Hexagonal Ga7Al from first principles

Ga7Al was derived from Zn7Al (P-6m2; itself a constructed crystal) by replacing Zn by Ga.

Method
The geometry is from PBEsol (our DFT code, 420 eV cutoff) under symmetry constraints. Values from the machine-learned potential PET-MAD-S 1.6 and r2SCAN (our DFT code) follow a separate relaxation.

Computing times, on virtual CPUs of a shared AMD EPYC server
Method | k-points | One run
PBEsol (our DFT code) | 8×8×7 | 51 s on 1 CPU
r2SCAN (our DFT code) | 8×8×7 | 75 s on 1 CPU
MS0 (VASP) | 8×8×7 | not given
HSE06 (our DFT code) | 7×7×6 | 93 s on 6 CPUs
HISS+SOC (our DFT code) | 7×7×6 | 2.5 min on 16 CPUs
PET-MAD-S 1.6 | n/a | under 1 s on 1 CPU
One run is the wall time to compute the 8-atom cell from scratch, at fixed geometry with those k-points, plus any analysis of its bands, orbitals and charges, which differs between methods.

A machine-learned potential finds that this structure, once disturbed, distorts and gains at least 11 meV per atom. PBEsol: This metal's shear constants change too much with the k-mesh or smearing to give. The density of states is a broadened average over interpolated bands, and can be 20% or more from the value at the Fermi level itself.

Structure
The crystal is hexagonal (P-6m2). Its primitive cell in JSON:
{"lattice_angstrom": [[5.8076, 0.0, 0.0], [-2.9038, 5.0296, 0.0], [0.0, 0.0, 4.8141]], "species": ["Al", "Ga", "Ga", "Ga", "Ga", "Ga", "Ga", "Ga"], "fractional": [[0.3333, 0.6667, 0.5], [0.0, 0.0, 0.0], [0.4992, 0.5008, 0.0], [0.0017, 0.5008, 0.0], [0.4992, 0.9983, 0.0], [0.8335, 0.1665, 0.5], [0.3329, 0.1665, 0.5], [0.8335, 0.6671, 0.5]]}

Properties
Formation energy (eV/atom): PBEsol gives 0.034, PET-MAD-S 1.6 gives 0.148, r2SCAN gives 0.153
Volume per atom (Å³): PBEsol gives 17.58, PET-MAD-S 1.6 gives 17.34, r2SCAN gives 17.59
Density of states at E_F (states/eV per atom): PBEsol gives 0.39, r2SCAN gives 0.38
Highest phonon at Γ (cm⁻¹): PBEsol gives 190, PET-MAD-S 1.6 gives 192

It has no band gap in PBEsol, and the states at the Fermi level are mainly Ga p and Ga s. It has none in HSE06 or HISS+SOC either.

Stability
At 0 K, PET-MAD-S 1.6 finds almost no stiffness against one strain. In PBEsol it is unstable against its elements.